Relaxed structures from a DFT study of Se on O's site in Ga2O3 (C2/m)

They can include metastable forms and reference structures, such as a clean host or a free molecule. Learned potentials proposed many of the starting structures, and made any amorphous part.

A periodic cell (Ga68O101Se, charge +2), relaxed in HSE06:
170
Lattice="-3.3664 -4.563 -11.2802 -1.3865 -12.168 5.6401 -10.8923 6.084 -5.6401" pbc="T T T"
Ga -13.567 -1.51 -15.252
Ga -13.575 1.53 -15.252
O -13.115 -4.548 -13.491
O -13.121 -1.506 -13.481
O -13.105 1.532 -13.482
Ga -10.198 -3.057 -12.931
Ga -10.203 -0.021 -12.937
O -9.212 -4.594 -12.65
O -9.213 -1.539 -12.643
Ga -13.468 -6.067 -12.327
Ga -13.433 -3.029 -12.337
Ga -13.411 0.021 -12.317
O -11.547 -6.073 -11.653
O -5.39 -4.546 -11.692
O -11.559 -3.037 -11.651
O -11.544 -0.012 -11.64
O -7.426 -6.074 -11.104
O -13.623 -7.592 -10.924
O -13.622 -4.56 -10.931
O -7.459 -3.06 -10.924
O -13.611 -1.529 -10.924
Ga -5.536 -5.96 -10.329
Ga -5.565 -2.98 -10.252
Ga -11.725 -10.666 -10.226
Ga -11.791 -7.644 -10.233
Ga -9.026 -6.128 -10.212
Ga -11.764 -4.555 -10.241
Ga -11.697 -1.535 -10.245
Ga -11.709 1.518 -10.228
O -9.884 -7.703 -10.02
O -9.843 -4.547 -9.953
O -3.699 -6.088 -9.858
O -9.784 -1.549 -9.89
O -9.807 1.503 -9.894
Ga -8.814 -9.154 -9.59
Ga -8.782 -3.068 -9.602
Ga -8.811 -0.016 -9.624
O -12.062 -12.18 -9.064
O -12.08 -9.155 -9.067
O -12.042 -6.095 -9.088
O -5.841 -4.491 -9.104
O -12.055 -3.05 -9.072
O -5.922 -1.492 -9.073
O -12.054 -0.018 -9.092
O -12.029 3.041 -9.058
O -6.298 -7.153 -8.727
Se -7.819 -6.281 -8.196
O -8.333 -12.217 -7.854
O -8.363 -9.224 -7.811
O -8.348 -3.04 -7.81
O -8.361 0.025 -7.846
Ga -5.459 -13.678 -7.302
Ga -5.491 -10.631 -7.321
Ga -11.597 -9.159 -7.302
Ga -11.579 -6.106 -7.318
Ga -5.437 -4.506 -7.301
Ga -11.559 -3.074 -7.31
Ga -5.449 -1.489 -7.303
Ga -11.563 -0.031 -7.341
Ga -11.583 3.04 -7.282
O -4.478 -9.107 -7.067
Ga -5.386 -7.558 -7.065
O -10.511 -4.609 -7.076
O -4.486 -12.143 -7.034
O -10.603 -10.671 -6.996
O -10.583 -7.63 -7.044
O -4.442 -6.02 -6.951
O -4.452 -3.001 -6.999
O -10.587 -1.544 -7.008
O -10.631 1.506 -6.972
O -10.615 4.562 -6.98
Ga -8.693 -13.719 -6.686
Ga -8.689 -10.737 -6.682
Ga -2.531 -3.027 -6.694
Ga -8.677 -1.468 -6.691
Ga -8.701 1.531 -6.668
Ga -8.746 -7.794 -6.534
Ga -8.699 -4.392 -6.468
O -6.8 -13.691 -6.006
O -6.802 -10.651 -5.992
O -12.923 -9.13 -5.996
O -12.907 -6.079 -6.023
O -6.778 -4.51 -5.961
O -12.908 -3.062 -6.017
O -6.799 -1.499 -6.008
O -6.803 1.527 -5.994
O -6.787 -7.631 -5.873
O -8.851 -12.18 -5.277
O -8.845 -6.062 -5.311
O -2.693 -4.552 -5.266
O -2.679 -1.513 -5.303
O -8.874 0.029 -5.274
O -8.868 3.037 -5.258
O -8.86 -9.163 -5.206
O -8.857 -2.979 -5.212
Ga -6.957 -12.152 -4.59
Ga -13.084 -7.613 -4.601
Ga -6.913 -3.019 -4.57
Ga -6.956 0.024 -4.61
Ga -6.968 3.038 -4.575
Ga -6.951 -9.135 -4.514
Ga -6.953 -6.083 -4.518
O -5.04 -15.199 -4.286
O -5.05 -12.165 -4.274
O -5.035 -9.122 -4.274
O -11.165 -7.605 -4.294
O -11.157 -4.547 -4.312
O -5.022 -3.04 -4.253
O -11.205 -1.492 -4.274
O -5.041 -0.002 -4.274
O -5.037 -6.09 -4.239
O -11.256 1.556 -4.221
Ga -4.066 -13.682 -3.978
Ga -4.065 -10.65 -3.982
Ga -4.034 -7.612 -3.966
Ga -10.2 -6.077 -3.982
Ga -4.039 -4.568 -3.985
Ga -4.031 -1.513 -4.034
Ga -10.218 0.028 -3.979
Ga -10.232 -9.142 -3.933
Ga -10.231 -3.007 -3.94
O -7.317 -1.502 -3.473
O -7.296 -10.649 -3.408
O -7.327 -7.595 -3.38
O -7.295 -4.544 -3.412
O -7.296 1.514 -3.424
O -3.519 -1.534 -2.281
O -3.575 -13.683 -2.217
O -3.582 -10.648 -2.218
O -9.764 -9.122 -2.174
O -3.592 -7.616 -2.199
O -9.762 -6.086 -2.21
O -3.586 -4.572 -2.195
O -9.74 -3.022 -2.189
O -3.587 1.522 -2.239
Ga -6.894 -1.509 -1.723
Ga -6.831 -10.638 -1.634
Ga -6.842 -7.598 -1.615
Ga -6.85 -4.543 -1.628
O -5.834 -12.153 -1.363
O -5.841 -9.116 -1.367
O -11.983 -4.546 -1.39
O -5.855 -3.003 -1.373
O -5.855 -6.065 -1.35
Ga -3.899 0.002 -1.153
Ga -3.913 -12.166 -1.065
Ga -3.924 -9.143 -1.055
Ga -3.96 -6.113 -1.068
Ga -10.085 -4.565 -1.054
Ga -3.914 -3.033 -1.123
Ga -10.082 -7.597 -1.028
O -2.045 -6.123 -0.42
O -8.223 -4.586 -0.372
O -8.199 -7.607 -0.343
O -2.025 -3.047 -0.266
O -4.081 -10.647 0.347
O -4.089 -7.607 0.359
O -10.26 -6.098 0.368
O -4.074 -4.522 0.403
Ga -2.179 -4.705 0.865
Ga -2.19 -10.654 1.024
Ga -2.218 -7.643 1.047
O -6.436 -9.132 1.358
O -6.435 -6.103 1.374
Ga -5.439 -10.645 1.625
Ga -5.443 -7.621 1.657
O -2.509 -12.168 2.179
O -2.532 -9.142 2.197
O -2.557 -6.065 2.17
Ga -2.051 -12.157 3.946

A periodic cell (Ga68O101Se), relaxed in HSE06:
170
Lattice="-3.3664 -4.563 -11.2802 -1.3865 -12.168 5.6401 -10.8923 6.084 -5.6401" pbc="T T T"
Ga -13.564 1.528 -15.262
O -13.105 -4.563 -13.487
O -13.124 -1.516 -13.491
O -13.115 1.518 -13.487
Ga -10.211 -3.058 -12.938
Ga -10.216 -0.019 -12.934
O -9.206 -4.578 -12.679
O -9.223 -1.538 -12.647
Ga -13.444 -6.08 -12.331
Ga -13.458 -3.033 -12.341
Ga -13.463 0.001 -12.328
O -11.545 -6.081 -11.66
O -5.392 -4.558 -11.679
O -11.574 -3.03 -11.663
O -11.564 -0.005 -11.646
O -7.435 -6.082 -11.069
O -13.602 -7.596 -10.919
O -13.609 -4.569 -10.921
O -7.46 -3.053 -10.916
O -13.615 -1.518 -10.918
Ga -5.531 -6.084 -10.268
Ga -5.546 -3.026 -10.261
Ga -11.711 -10.655 -10.226
Ga -11.749 -7.624 -10.237
Ga -11.752 -4.544 -10.248
Ga -11.721 -1.514 -10.245
Ga -11.725 1.519 -10.243
O -9.846 -7.66 -9.994
Ga -8.94 -6.085 -10.001
O -3.627 -6.083 -9.95
O -9.848 -4.511 -10.004
O -9.806 -1.52 -9.912
O -9.813 1.517 -9.91
Ga -8.796 -9.132 -9.6
Ga -8.803 -3.037 -9.613
Ga -8.821 0 -9.625
O -12.055 -12.176 -9.067
O -12.066 -9.139 -9.07
O -5.779 -7.634 -9.117
O -12.027 -6.083 -9.085
O -5.784 -4.532 -9.121
O -12.069 -3.03 -9.08
O -5.9 -1.515 -9.084
O -12.062 0.003 -9.08
O -12.047 3.045 -9.093
Se -7.873 -6.088 -7.987
O -8.346 0.037 -7.857
O -8.351 -12.21 -7.843
O -8.37 -9.204 -7.817
O -8.372 -2.968 -7.831
Ga -5.451 -13.691 -7.302
Ga -5.459 -10.65 -7.294
Ga -11.602 -9.15 -7.3
Ga -5.478 -7.603 -7.29
Ga -11.578 -6.085 -7.307
Ga -5.475 -4.562 -7.297
Ga -11.607 -3.02 -7.307
Ga -5.451 -1.517 -7.307
Ga -11.6 0.014 -7.308
Ga -11.579 3.049 -7.322
O -4.464 -12.17 -7.011
O -10.613 -10.669 -6.999
O -4.475 -9.128 -7.002
O -10.614 -7.624 -7.008
O -4.483 -6.082 -6.993
O -10.616 -4.544 -7.013
O -4.467 -3.038 -7.013
O -10.613 -1.503 -7.009
O -10.6 1.527 -7.029
O -10.588 4.564 -7.033
Ga -8.697 -13.717 -6.677
Ga -8.691 -10.713 -6.68
Ga -2.555 -3.043 -6.7
Ga -8.688 -1.459 -6.695
Ga -8.69 1.539 -6.682
Ga -8.739 -7.747 -6.55
Ga -8.742 -4.425 -6.562
O -6.795 -13.696 -6.008
O -6.799 -10.674 -5.991
O -12.944 -9.135 -6.01
O -12.922 -6.084 -6.013
O -6.794 -1.497 -6.011
O -6.792 1.527 -6.003
O -6.756 -7.685 -5.901
O -6.755 -4.486 -5.911
O -8.856 -12.183 -5.273
O -2.719 -4.562 -5.282
O -2.697 -1.514 -5.307
O -8.848 0.007 -5.289
O -8.846 3.039 -5.274
O -8.864 -9.165 -5.23
O -8.847 -6.086 -5.214
O -8.865 -3.009 -5.244
Ga -6.953 -12.166 -4.591
Ga -6.927 -9.132 -4.551
Ga -13.093 -7.606 -4.611
Ga -6.928 -3.036 -4.574
Ga -6.948 0.01 -4.615
Ga -6.961 3.04 -4.584
Ga -6.964 -6.083 -4.54
O -5.016 -15.194 -4.3
O -5.038 -12.164 -4.267
O -11.182 -7.609 -4.275
O -11.18 -4.566 -4.272
O -5.025 -3.027 -4.252
O -11.188 -1.52 -4.265
O -5.039 0.009 -4.285
O -11.159 1.501 -4.299
O -5.022 -9.135 -4.229
O -5.049 -6.086 -4.241
Ga -4.05 -13.681 -3.981
Ga -4.045 -10.653 -3.968
Ga -4.051 -7.602 -3.968
Ga -4.06 -4.563 -3.987
Ga -10.217 -3.04 -3.955
Ga -4.038 -1.507 -4.023
Ga -10.184 -0.01 -3.984
Ga -10.204 3.034 -3.986
Ga -10.222 -9.136 -3.948
Ga -10.203 -6.089 -3.948
O -7.31 -1.511 -3.462
O -7.287 -10.651 -3.423
O -7.3 -7.611 -3.39
O -7.297 -4.549 -3.396
O -7.298 1.513 -3.436
O -3.541 -1.516 -2.274
O -3.583 -13.689 -2.214
O -3.575 -10.649 -2.199
O -9.733 -9.116 -2.191
O -3.594 -7.599 -2.191
O -9.74 -6.087 -2.184
O -3.591 -4.573 -2.212
O -9.734 -3.041 -2.195
O -3.591 1.522 -2.222
Ga -6.857 -1.519 -1.701
Ga -6.829 -10.648 -1.65
Ga -6.829 -7.602 -1.627
Ga -6.829 -4.552 -1.629
O -5.838 -12.168 -1.376
O -5.841 -9.128 -1.355
O -11.979 -4.56 -1.387
O -5.837 -3.02 -1.386
O -5.846 -6.077 -1.344
Ga -3.922 -12.17 -1.056
Ga -3.897 -3.034 -1.112
Ga -3.898 -0.01 -1.112
Ga -3.93 -9.124 -1.044
Ga -10.072 -7.601 -1.025
Ga -3.938 -6.079 -1.031
Ga -10.073 -4.568 -1.041
O -2.044 -9.119 -0.36
O -2.045 -6.08 -0.363
O -8.196 -4.573 -0.361
O -2.029 -3.042 -0.396
O -8.18 -7.606 -0.344
O -4.089 -10.647 0.359
O -4.097 -7.604 0.374
O -10.233 -6.085 0.37
O -4.091 -4.552 0.374
Ga -2.201 -10.647 1.037
Ga -2.185 -4.581 1.028
Ga -2.211 -7.607 1.055
O -6.434 -9.126 1.37
O -6.432 -6.087 1.385
Ga -5.439 -10.64 1.644
Ga -5.445 -7.608 1.665
O -2.531 -12.168 2.187
O -2.537 -9.132 2.203
O -2.541 -6.09 2.208
Ga -2.067 -12.167 3.959

A periodic cell (Ga68O101Se, charge +2), relaxed in DD-r2SCAN (26.5% exact exchange):
170
Lattice="-3.3153 -4.5262 -11.2031 -1.3831 -12.0698 5.6015 -10.7797 6.0349 -5.6015" pbc="T T T"
Ga -13.404 -1.496 -15.143
Ga -13.413 1.518 -15.145
O -12.956 -4.513 -13.396
O -12.964 -1.493 -13.386
O -12.95 1.52 -13.387
Ga -10.083 -3.032 -12.84
Ga -10.089 -0.021 -12.847
O -9.101 -4.559 -12.563
O -9.101 -1.526 -12.557
Ga -13.317 -6.018 -12.239
Ga -13.282 -3.006 -12.249
Ga -13.261 0.021 -12.229
O -11.412 -6.023 -11.566
O -5.315 -4.506 -11.605
O -11.427 -3.012 -11.565
O -11.411 -0.011 -11.553
O -7.337 -6.023 -11.025
O -13.478 -7.53 -10.852
O -13.477 -4.523 -10.857
O -7.371 -3.038 -10.851
O -13.466 -1.516 -10.851
Ga -5.467 -5.913 -10.254
Ga -11.599 -10.58 -10.156
Ga -11.666 -7.583 -10.161
Ga -8.934 -6.077 -10.159
Ga -11.638 -4.515 -10.168
Ga -5.493 -2.958 -10.181
Ga -11.571 -1.521 -10.172
Ga -11.582 1.506 -10.155
O -9.778 -7.644 -9.951
O -9.738 -4.506 -9.883
O -3.646 -6.039 -9.786
O -9.677 -1.537 -9.818
O -9.699 1.49 -9.82
Ga -8.706 -0.017 -9.554
Ga -8.712 -9.08 -9.521
Ga -8.677 -3.044 -9.533
O -11.941 -12.081 -9
O -11.96 -9.081 -9.003
O -11.92 -6.046 -9.024
O -5.769 -4.454 -9.038
O -11.935 -3.023 -9.006
O -5.856 -1.482 -9.008
O -11.933 -0.018 -9.025
O -11.907 3.016 -8.993
O -6.222 -7.099 -8.672
Se -7.739 -6.232 -8.15
O -8.232 -12.116 -7.797
O -8.262 -9.15 -7.755
O -8.247 -3.015 -7.756
O -8.261 0.024 -7.79
Ga -5.399 -13.567 -7.251
Ga -5.432 -10.547 -7.268
Ga -11.48 -9.085 -7.251
Ga -11.461 -6.058 -7.266
Ga -11.442 -3.05 -7.258
Ga -5.389 -1.476 -7.251
Ga -11.448 -0.032 -7.286
Ga -5.373 -4.467 -7.248
Ga -11.468 3.015 -7.229
O -4.428 -12.046 -6.986
O -4.419 -9.037 -7.016
O -10.469 -7.57 -6.996
Ga -5.322 -7.5 -7.019
O -10.397 -4.573 -7.029
O -10.473 -1.533 -6.959
O -10.489 -10.585 -6.949
O -4.386 -5.972 -6.904
O -4.392 -2.974 -6.949
O -10.516 1.494 -6.924
O -10.5 4.525 -6.934
Ga -8.597 -13.606 -6.638
Ga -8.594 -10.648 -6.63
Ga -2.493 -3.002 -6.644
Ga -8.582 -1.458 -6.641
Ga -8.606 1.519 -6.621
Ga -8.649 -7.729 -6.486
Ga -8.602 -4.36 -6.429
O -6.722 -13.579 -5.959
O -12.771 -6.029 -5.975
O -12.773 -3.036 -5.97
O -6.721 -1.487 -5.962
O -6.724 -10.564 -5.943
O -12.788 -9.056 -5.948
O -6.699 -4.475 -5.917
O -6.725 1.515 -5.947
O -6.711 -7.572 -5.835
O -8.752 -6.015 -5.277
O -2.646 -1.5 -5.266
O -8.76 -12.083 -5.241
O -8.77 -9.093 -5.172
O -2.661 -4.514 -5.231
O -8.765 -2.956 -5.181
O -8.782 0.029 -5.239
O -8.776 3.012 -5.224
Ga -6.885 -12.055 -4.555
Ga -12.953 -7.551 -4.567
Ga -6.883 0.026 -4.578
Ga -6.879 -9.063 -4.483
Ga -6.88 -6.033 -4.488
Ga -6.843 -2.994 -4.54
Ga -6.895 3.014 -4.543
O -4.984 -15.075 -4.253
O -11.053 -7.544 -4.261
O -11.043 -4.509 -4.278
O -4.997 -12.067 -4.239
O -4.982 -9.047 -4.238
O -4.983 -6.04 -4.206
O -4.969 -3.015 -4.217
O -11.092 -1.478 -4.239
O -4.988 -0.001 -4.238
O -11.142 1.546 -4.184
Ga -4.015 -10.563 -3.952
Ga -10.089 -6.028 -3.954
Ga -3.989 -4.53 -3.953
Ga -3.981 -1.5 -4.002
Ga -4.014 -13.571 -3.947
Ga -10.124 -9.07 -3.903
Ga -3.983 -7.549 -3.934
Ga -10.12 -2.981 -3.912
Ga -10.107 0.029 -3.948
O -7.252 -1.489 -3.45
O -7.228 -10.564 -3.381
O -7.258 -7.534 -3.358
O -7.227 -4.506 -3.387
O -7.228 1.502 -3.397
O -3.473 -1.52 -2.261
O -3.527 -13.572 -2.199
O -3.536 -10.561 -2.201
O -9.659 -9.049 -2.158
O -3.545 -7.553 -2.18
O -9.657 -6.037 -2.194
O -3.54 -4.534 -2.177
O -9.633 -2.997 -2.173
O -3.541 1.512 -2.222
Ga -6.835 -1.496 -1.714
Ga -6.767 -10.551 -1.621
Ga -6.778 -7.535 -1.604
Ga -6.786 -4.504 -1.615
O -5.773 -12.054 -1.353
O -5.78 -9.041 -1.359
O -11.864 -4.508 -1.382
O -5.795 -2.975 -1.362
O -5.795 -6.013 -1.341
Ga -3.872 -12.067 -1.054
Ga -3.918 -6.062 -1.055
Ga -3.871 -3.007 -1.111
Ga -3.857 0.004 -1.14
Ga -3.882 -9.068 -1.044
Ga -9.982 -7.536 -1.02
Ga -9.986 -4.529 -1.045
O -2.023 -6.07 -0.407
O -8.142 -4.55 -0.366
O -8.117 -7.546 -0.337
O -2.003 -3.021 -0.259
O -4.044 -10.56 0.345
O -4.054 -7.544 0.357
O -10.165 -6.048 0.363
O -4.04 -4.481 0.401
Ga -2.163 -4.66 0.87
Ga -2.171 -10.567 1.02
Ga -2.199 -7.578 1.041
O -6.379 -9.057 1.354
O -6.38 -6.054 1.369
Ga -5.385 -10.558 1.617
Ga -5.389 -7.558 1.649
O -2.495 -12.069 2.167
O -2.518 -9.066 2.184
O -2.544 -6.014 2.16
Ga -2.042 -12.059 3.921

A periodic cell (Ga68O101Se), relaxed in DD-r2SCAN (26.5% exact exchange):
170
Lattice="-3.3153 -4.5262 -11.2031 -1.3831 -12.0698 5.6015 -10.7797 6.0349 -5.6015" pbc="T T T"
Ga -13.406 1.515 -15.156
O -12.951 -4.527 -13.392
O -12.972 -1.503 -13.397
O -12.963 1.505 -13.393
Ga -10.097 -3.034 -12.846
Ga -10.103 -0.019 -12.844
O -9.096 -4.543 -12.592
O -9.113 -1.526 -12.56
Ga -13.31 -3.008 -12.254
Ga -13.296 -6.031 -12.243
Ga -13.316 0 -12.242
O -11.413 -6.031 -11.574
O -5.318 -4.521 -11.594
O -11.445 -3.004 -11.577
O -11.434 -0.005 -11.561
O -7.346 -6.033 -10.992
O -13.458 -7.533 -10.846
O -13.467 -4.533 -10.847
O -7.374 -3.031 -10.843
O -13.472 -1.506 -10.845
Ga -11.585 -10.569 -10.155
Ga -11.625 -7.563 -10.166
Ga -5.464 -6.035 -10.195
Ga -11.628 -4.506 -10.175
Ga -5.477 -3.002 -10.19
Ga -11.595 -1.502 -10.173
Ga -11.6 1.506 -10.172
O -9.74 -7.602 -9.926
Ga -8.845 -6.036 -9.942
O -3.577 -6.034 -9.882
O -9.742 -4.47 -9.935
O -9.699 -1.509 -9.839
O -9.706 1.503 -9.837
Ga -8.718 -0.001 -9.555
Ga -8.692 -9.058 -9.531
Ga -8.699 -3.013 -9.543
O -5.707 -7.576 -9.053
O -5.711 -4.493 -9.057
O -11.934 -12.077 -9.003
O -11.946 -9.065 -9.005
O -11.905 -6.034 -9.02
O -11.95 -3.005 -9.015
O -5.837 -1.504 -9.019
O -11.942 0.002 -9.016
O -11.927 3.02 -9.028
Se -7.797 -6.039 -7.939
O -8.252 -12.11 -7.787
O -8.27 -9.131 -7.761
O -8.272 -2.944 -7.775
O -8.246 0.035 -7.8
Ga -5.393 -13.58 -7.251
Ga -11.46 -6.036 -7.254
Ga -11.491 -2.995 -7.255
Ga -5.393 -1.506 -7.255
Ga -11.484 0.013 -7.256
Ga -11.462 3.025 -7.271
Ga -5.402 -10.564 -7.242
Ga -11.487 -9.077 -7.249
Ga -5.42 -7.543 -7.239
Ga -5.417 -4.524 -7.245
O -4.409 -12.072 -6.964
O -10.5 -10.583 -6.951
O -4.421 -9.056 -6.953
O -10.502 -7.565 -6.957
O -10.504 -4.506 -6.962
O -4.412 -3.014 -6.963
O -10.499 -1.491 -6.961
O -10.485 1.514 -6.983
O -10.474 4.527 -6.988
O -4.43 -6.033 -6.943
Ga -2.519 -3.019 -6.651
Ga -8.602 -13.605 -6.629
Ga -8.598 -10.626 -6.63
Ga -8.594 -1.448 -6.644
Ga -8.595 1.526 -6.633
Ga -8.644 -7.684 -6.503
Ga -8.647 -4.39 -6.514
O -6.719 -13.585 -5.961
O -12.81 -9.063 -5.963
O -12.788 -6.035 -5.966
O -6.718 -1.486 -5.963
O -6.716 1.514 -5.955
O -6.723 -10.588 -5.943
O -6.683 -7.624 -5.857
O -6.682 -4.45 -5.867
O -2.666 -1.502 -5.272
O -8.757 0.008 -5.253
O -8.766 -12.086 -5.237
O -8.775 -9.094 -5.195
O -8.757 -6.036 -5.182
O -2.689 -4.525 -5.247
O -8.776 -2.982 -5.209
O -8.757 3.014 -5.239
Ga -6.882 -12.069 -4.557
Ga -12.965 -7.545 -4.578
Ga -6.877 0.011 -4.581
Ga -6.89 3.015 -4.55
Ga -6.859 -9.061 -4.518
Ga -6.893 -6.034 -4.509
Ga -6.859 -3.01 -4.541
O -4.962 -15.07 -4.268
O -11.046 1.487 -4.268
O -4.987 -12.066 -4.233
O -4.972 -9.061 -4.195
O -11.072 -7.549 -4.24
O -4.998 -6.036 -4.207
O -11.07 -4.529 -4.237
O -4.975 -3.002 -4.217
O -11.078 -1.508 -4.231
O -4.987 0.009 -4.25
Ga -4.001 -13.569 -3.951
Ga -4.012 -4.526 -3.958
Ga -3.99 -1.495 -3.992
Ga -10.075 -0.011 -3.953
Ga -10.098 3.009 -3.957
Ga -3.997 -10.567 -3.939
Ga -10.115 -9.064 -3.918
Ga -4.003 -7.541 -3.939
Ga -10.097 -6.041 -3.919
Ga -10.11 -3.015 -3.924
O -7.222 -10.567 -3.396
O -7.235 -7.55 -3.366
O -7.231 -4.512 -3.371
O -7.246 -1.497 -3.436
O -7.232 1.502 -3.409
O -3.497 -1.504 -2.256
O -3.538 -13.578 -2.197
O -3.531 -10.563 -2.182
O -9.629 -9.044 -2.174
O -3.55 -7.538 -2.175
O -9.636 -6.039 -2.169
O -3.547 -4.537 -2.196
O -9.63 -3.016 -2.178
O -3.546 1.511 -2.205
Ga -6.797 -1.507 -1.689
Ga -6.768 -10.562 -1.636
Ga -6.768 -7.541 -1.615
Ga -6.767 -4.514 -1.616
O -5.78 -12.071 -1.366
O -11.861 -4.523 -1.379
O -5.778 -2.994 -1.376
O -5.783 -9.054 -1.347
O -5.788 -6.027 -1.336
Ga -3.857 -3.011 -1.101
Ga -3.858 -0.009 -1.101
Ga -3.883 -12.071 -1.046
Ga -3.891 -9.05 -1.034
Ga -9.973 -7.54 -1.016
Ga -3.898 -6.03 -1.022
Ga -9.975 -4.531 -1.032
O -2.023 -9.045 -0.351
O -2.024 -6.032 -0.356
O -8.117 -4.537 -0.354
O -2.006 -3.019 -0.389
O -8.1 -7.545 -0.336
O -4.055 -10.561 0.355
O -4.063 -7.543 0.369
O -10.14 -6.036 0.365
O -4.056 -4.514 0.369
Ga -2.185 -10.561 1.032
Ga -2.194 -7.545 1.049
Ga -2.166 -4.545 1.021
O -6.379 -9.051 1.366
O -6.376 -6.037 1.38
Ga -5.386 -10.553 1.636
Ga -5.392 -7.546 1.657
O -2.52 -12.07 2.174
O -2.527 -9.059 2.191
O -2.53 -6.041 2.195
Ga -2.058 -12.069 3.932

A periodic cell (Ga68O101Se, charge +2), relaxed in r2SCAN:
170
Lattice="-3.3555 -4.5596 -11.2827 -1.3864 -12.1589 5.6413 -10.8701 6.0794 -5.6413" pbc="T T T"
Ga -13.526 -1.508 -15.25
Ga -13.536 1.53 -15.25
O -13.065 -4.546 -13.491
O -13.072 -1.505 -13.481
O -13.058 1.531 -13.482
Ga -10.178 -3.054 -12.934
Ga -10.184 -0.021 -12.941
O -9.187 -4.59 -12.653
O -9.188 -1.537 -12.649
Ga -13.436 -6.063 -12.328
Ga -13.4 -3.028 -12.337
Ga -13.379 0.02 -12.317
O -5.37 -4.539 -11.685
O -11.516 -6.069 -11.645
O -11.529 -3.035 -11.645
O -11.514 -0.011 -11.633
O -7.409 -6.067 -11.106
O -13.598 -7.586 -10.932
O -13.596 -4.556 -10.937
O -7.442 -3.06 -10.93
O -13.584 -1.526 -10.93
Ga -5.52 -5.961 -10.324
Ga -5.547 -2.98 -10.254
Ga -11.701 -10.658 -10.227
Ga -11.769 -7.638 -10.233
Ga -9.012 -6.123 -10.219
Ga -11.741 -4.55 -10.239
Ga -11.673 -1.532 -10.243
Ga -11.684 1.517 -10.227
O -9.866 -7.701 -10.014
O -3.684 -6.084 -9.854
O -9.825 -4.54 -9.946
O -9.764 -1.548 -9.885
O -9.786 1.502 -9.888
Ga -8.79 -9.15 -9.587
Ga -8.756 -3.064 -9.6
Ga -8.785 -0.016 -9.619
O -12.054 -12.171 -9.064
O -12.073 -9.148 -9.068
O -12.034 -6.09 -9.088
O -5.83 -4.487 -9.103
O -12.048 -3.045 -9.071
O -5.923 -1.494 -9.073
O -12.046 -0.017 -9.089
O -12.019 3.039 -9.058
O -6.276 -7.168 -8.746
Se -7.808 -6.267 -8.199
O -8.296 -12.205 -7.852
O -8.327 -9.217 -7.811
O -8.311 -3.038 -7.811
O -8.324 0.024 -7.844
Ga -5.45 -13.667 -7.306
Ga -5.484 -10.624 -7.321
Ga -11.579 -9.152 -7.305
Ga -11.561 -6.102 -7.32
Ga -5.425 -4.501 -7.3
Ga -11.541 -3.071 -7.312
Ga -5.441 -1.487 -7.305
Ga -11.546 -0.03 -7.339
Ga -11.564 3.038 -7.284
O -4.46 -9.105 -7.07
Ga -5.372 -7.556 -7.074
O -10.489 -4.606 -7.081
O -4.471 -12.134 -7.037
O -10.579 -10.663 -7.001
O -10.561 -7.625 -7.049
O -4.429 -6.017 -6.956
O -4.436 -2.996 -7
O -10.563 -1.543 -7.011
O -10.605 1.506 -6.975
O -10.589 4.558 -6.986
Ga -8.673 -13.706 -6.686
Ga -8.67 -10.725 -6.678
Ga -2.521 -3.024 -6.693
Ga -8.658 -1.469 -6.689
Ga -8.68 1.53 -6.67
Ga -8.725 -7.783 -6.539
Ga -8.679 -4.394 -6.475
O -6.781 -13.679 -6
O -6.783 -10.642 -5.982
O -12.894 -9.123 -5.989
O -12.878 -6.074 -6.014
O -6.758 -4.508 -5.954
O -12.879 -3.058 -6.011
O -6.78 -1.498 -6.001
O -6.784 1.527 -5.987
O -6.768 -7.627 -5.873
O -8.835 -12.173 -5.28
O -8.827 -6.06 -5.315
O -2.689 -4.548 -5.271
O -2.675 -1.511 -5.306
O -8.857 0.029 -5.278
O -8.85 3.035 -5.265
O -8.844 -9.16 -5.213
O -8.84 -2.976 -5.22
Ga -6.944 -12.144 -4.586
Ga -13.059 -7.606 -4.599
Ga -6.902 -3.015 -4.568
Ga -6.943 0.025 -4.608
Ga -6.953 3.036 -4.574
Ga -6.938 -9.13 -4.515
Ga -6.939 -6.078 -4.519
O -5.027 -15.186 -4.281
O -5.041 -12.156 -4.267
O -5.025 -9.114 -4.267
O -11.144 -7.599 -4.289
O -11.135 -4.543 -4.308
O -11.183 -1.49 -4.267
O -5.032 -0.001 -4.265
O -5.027 -6.084 -4.233
O -5.013 -3.037 -4.244
O -11.233 1.557 -4.212
Ga -4.05 -13.67 -3.973
Ga -4.051 -10.641 -3.977
Ga -4.019 -7.605 -3.961
Ga -10.174 -6.072 -3.979
Ga -4.025 -4.563 -3.98
Ga -4.017 -1.511 -4.029
Ga -10.191 0.029 -3.974
Ga -10.206 -9.135 -3.931
Ga -10.204 -3.004 -3.937
O -7.321 -1.5 -3.471
O -7.298 -10.642 -3.406
O -7.328 -7.589 -3.382
O -7.298 -4.54 -3.411
O -7.298 1.514 -3.422
O -3.493 -1.53 -2.278
O -3.548 -13.672 -2.214
O -3.557 -10.639 -2.216
O -9.725 -9.116 -2.174
O -3.567 -7.608 -2.196
O -9.725 -6.082 -2.209
O -3.559 -4.567 -2.193
O -9.702 -3.02 -2.188
O -3.56 1.524 -2.237
Ga -6.885 -1.507 -1.723
Ga -6.822 -10.629 -1.635
Ga -6.832 -7.591 -1.618
Ga -6.841 -4.538 -1.629
O -5.82 -12.143 -1.365
O -5.827 -9.108 -1.372
O -5.841 -6.058 -1.353
O -11.958 -4.541 -1.395
O -5.841 -3 -1.375
Ga -3.904 -12.156 -1.063
Ga -3.914 -9.134 -1.053
Ga -3.95 -6.105 -1.063
Ga -10.065 -4.562 -1.053
Ga -3.902 -3.029 -1.122
Ga -3.888 0.004 -1.15
Ga -10.061 -7.592 -1.029
O -2.038 -6.116 -0.407
O -8.205 -4.583 -0.365
O -8.179 -7.601 -0.337
O -2.018 -3.043 -0.26
O -4.076 -10.639 0.345
O -4.085 -7.601 0.357
O -10.243 -6.092 0.363
O -4.072 -4.516 0.398
Ga -2.179 -4.692 0.88
Ga -2.187 -10.645 1.028
Ga -2.214 -7.633 1.048
O -6.426 -9.124 1.366
O -6.427 -6.099 1.38
Ga -5.424 -10.636 1.631
Ga -5.429 -7.615 1.664
O -2.522 -12.158 2.183
O -2.545 -9.132 2.199
O -2.571 -6.059 2.176
Ga -2.053 -12.148 3.947
